Relaxed crystal structures

Cu3NbS4 (Fmm2), relaxed in r2SCAN+rVV10:
{"group": "Fmm2", "cell": {"a": 7.716, "b": 7.791, "c": 10.322}, "sites": [["Nb", "4a", 0, 0, 0], ["Cu", "8b", 0.25, 0.25, 0.0179], ["Cu", "4a", 0, 0, 0.2668], ["S", "8d", 0.2408, 0, 0.137], ["S", "8c", 0, 0.2568, 0.8903]]}

Cu3NbPdS4 (I222), relaxed in r2SCAN+rVV10:
{"group": "I222", "cell": {"a": 5.613, "b": 5.453, "c": 10.436}, "sites": [["Nb", "2a", 0, 0, 0], ["Pd", "2b", 0.5, 0, 0], ["Cu", "2d", 0, 0.5, 0], ["Cu", "4i", 0, 0, 0.2649], ["S", "8k", 0.2306, 0.2527, 0.1315]]}

Cu3NbS4 (I222), relaxed in r2SCAN+rVV10:
{"group": "I222", "cell": {"a": 5.135, "b": 5.473, "c": 10.766}, "sites": [["Nb", "2a", 0, 0, 0], ["Cu", "2d", 0, 0.5, 0], ["Cu", "4i", 0, 0, 0.2546], ["S", "8k", 0.2472, 0.2482, 0.1265]]}
